Relaxed structures from a DFT study of CHCN adsorbed on Mo(110)

They can include metastable forms and reference structures, such as a clean host or a free molecule. Learned potentials proposed many of the starting structures, and made any amorphous part.

A slab (C2HMo64N), relaxed in rev-vdW-DF2 with the first 32 atoms held:
68
Lattice="10.9074 0 0 -3.6358 10.2836 0 0 0 22.5" pbc="T T F"
Mo 0 0 6
Mo 2.727 0 6
Mo 5.454 0 6
Mo 8.181 0 6
Mo -0.909 2.571 6
Mo 1.818 2.571 6
Mo 4.545 2.571 6
Mo 7.272 2.571 6
Mo -1.818 5.142 6
Mo 0.909 5.142 6
Mo 3.636 5.142 6
Mo 6.363 5.142 6
Mo -2.727 7.713 6
Mo 0 7.713 6
Mo 2.727 7.713 6
Mo 5.454 7.713 6
Mo 0.909 1.285 8.226
Mo 3.636 1.285 8.226
Mo 6.363 1.285 8.226
Mo 9.089 1.285 8.226
Mo 0 3.856 8.226
Mo 2.727 3.856 8.226
Mo 5.454 3.856 8.226
Mo 8.181 3.856 8.226
Mo -0.909 6.427 8.226
Mo 1.818 6.427 8.226
Mo 4.545 6.427 8.226
Mo 7.272 6.427 8.226
Mo -1.818 8.998 8.226
Mo 0.909 8.998 8.226
Mo 3.636 8.998 8.226
Mo 6.363 8.998 8.226
Mo 10.902 -0.001 10.45
Mo -0.905 2.577 10.447
Mo 7.286 2.585 10.447
Mo 6.38 5.148 10.449
Mo -0.918 10.262 10.437
Mo 5.438 0.004 10.498
Mo 1.811 2.576 10.466
Mo 4.558 2.572 10.481
Mo -1.808 5.145 10.465
Mo 0.91 5.146 10.456
Mo 3.646 5.133 10.486
Mo 0.01 7.701 10.461
Mo 2.723 7.71 10.47
Mo 5.452 7.708 10.457
Mo 8.18 7.705 10.466
Mo 4.549 10.281 10.457
Mo 0.849 1.284 12.602
Mo 3.461 1.251 12.642
Mo 9.098 1.268 12.609
Mo 8.194 3.846 12.585
Mo 0.016 3.859 12.61
Mo 4.55 6.422 12.604
Mo 7.255 6.391 12.583
Mo -0.873 6.453 12.596
Mo 1.826 6.471 12.62
Mo 3.722 8.937 12.612
Mo -1.817 9.004 12.567
Mo 6.374 8.989 12.61
Mo 6.473 1.216 12.674
Mo 5.463 3.829 12.664
Mo 2.652 3.915 12.679
Mo 0.981 9.055 12.682
C 4.955 1.997 14.009
N 4.003 2.964 13.968
C 4.907 0.553 14.16
H 4.835 0.086 15.153

A slab (C2HMo64N), relaxed in rev-vdW-DF2 with the first 32 atoms held:
68
Lattice="10.9074 0 0 -3.6358 10.2836 0 0 0 22.5" pbc="T T F"
Mo 0 0 6
Mo 2.727 0 6
Mo 5.454 0 6
Mo 8.181 0 6
Mo -0.909 2.571 6
Mo 1.818 2.571 6
Mo 4.545 2.571 6
Mo 7.272 2.571 6
Mo -1.818 5.142 6
Mo 0.909 5.142 6
Mo 3.636 5.142 6
Mo 6.363 5.142 6
Mo -2.727 7.713 6
Mo 0 7.713 6
Mo 2.727 7.713 6
Mo 5.454 7.713 6
Mo 0.909 1.285 8.226
Mo 3.636 1.285 8.226
Mo 6.363 1.285 8.226
Mo 9.089 1.285 8.226
Mo 0 3.856 8.226
Mo 2.727 3.856 8.226
Mo 5.454 3.856 8.226
Mo 8.181 3.856 8.226
Mo -0.909 6.427 8.226
Mo 1.818 6.427 8.226
Mo 4.545 6.427 8.226
Mo 7.272 6.427 8.226
Mo -1.818 8.998 8.226
Mo 0.909 8.998 8.226
Mo 3.636 8.998 8.226
Mo 6.363 8.998 8.226
Mo 5.444 0.012 10.447
Mo 7.277 2.578 10.449
Mo 3.606 5.124 10.428
Mo -0.005 0.014 10.458
Mo 2.719 0.001 10.456
Mo 8.181 0.009 10.455
Mo -0.907 2.578 10.467
Mo 1.808 2.565 10.467
Mo 4.544 2.569 10.453
Mo -1.811 5.143 10.455
Mo 0.897 5.15 10.457
Mo 6.378 5.131 10.453
Mo 0.005 7.705 10.476
Mo 2.735 7.699 10.495
Mo 5.458 7.717 10.483
Mo 8.171 7.722 10.49
Mo 0.873 1.256 12.595
Mo 3.621 1.303 12.609
Mo 6.354 1.285 12.605
Mo 9.078 1.289 12.589
Mo 5.492 3.817 12.607
Mo 0.025 3.901 12.6
Mo 2.719 3.87 12.56
Mo 8.185 3.88 12.606
Mo 4.643 6.264 12.607
Mo -0.845 6.458 12.614
Mo -1.846 9.001 12.613
Mo 0.808 9.083 12.591
Mo 7.361 6.409 12.654
Mo 1.898 6.547 12.748
Mo 6.312 8.948 12.713
Mo 3.532 9.1 12.657
N 3.393 7.387 14.003
C 4.673 7.888 14.02
C 5.955 7.237 14.18
H 6.234 6.835 15.167

A slab (C2HMo64N), relaxed in rev-vdW-DF2 with the first 32 atoms held:
68
Lattice="10.9074 0 0 -3.6358 10.2836 0 0 0 22.5" pbc="T T F"
Mo 0 0 6
Mo 2.727 0 6
Mo 5.454 0 6
Mo 8.181 0 6
Mo -0.909 2.571 6
Mo 1.818 2.571 6
Mo 4.545 2.571 6
Mo 7.272 2.571 6
Mo -1.818 5.142 6
Mo 0.909 5.142 6
Mo 3.636 5.142 6
Mo 6.363 5.142 6
Mo -2.727 7.713 6
Mo 0 7.713 6
Mo 2.727 7.713 6
Mo 5.454 7.713 6
Mo 0.909 1.285 8.226
Mo 3.636 1.285 8.226
Mo 6.363 1.285 8.226
Mo 9.089 1.285 8.226
Mo 0 3.856 8.226
Mo 2.727 3.856 8.226
Mo 5.454 3.856 8.226
Mo 8.181 3.856 8.226
Mo -0.909 6.427 8.226
Mo 1.818 6.427 8.226
Mo 4.545 6.427 8.226
Mo 7.272 6.427 8.226
Mo -1.818 8.998 8.226
Mo 0.909 8.998 8.226
Mo 3.636 8.998 8.226
Mo 6.363 8.998 8.226
Mo 8.166 0.005 10.448
Mo -0.906 2.566 10.448
Mo -1.8 5.124 10.445
Mo 0.015 0 10.455
Mo 2.741 0.005 10.454
Mo 5.447 0.005 10.458
Mo 1.823 2.573 10.471
Mo 4.546 2.574 10.475
Mo 7.269 2.565 10.455
Mo 0.915 5.141 10.45
Mo 6.363 5.139 10.466
Mo 3.635 5.156 10.473
Mo -2.716 7.727 10.467
Mo -0.005 7.721 10.474
Mo 2.718 7.716 10.459
Mo 5.458 7.711 10.488
Mo 3.625 1.248 12.609
Mo 0.909 1.275 12.571
Mo 6.35 1.303 12.607
Mo 9.071 1.273 12.603
Mo 0.005 3.847 12.62
Mo 8.224 3.815 12.611
Mo 2.73 3.869 12.591
Mo 5.476 3.859 12.611
Mo -0.812 6.338 12.593
Mo 7.409 6.285 12.626
Mo 1.865 6.425 12.623
Mo 0.841 8.988 12.613
Mo 3.555 9.026 12.6
Mo 6.235 9.068 12.636
Mo 4.507 6.499 12.724
Mo -1.879 8.91 12.719
N 7.605 8.084 14.004
C 6.408 7.476 14.142
C 5.872 6.197 14.355
H 6.048 5.585 15.246
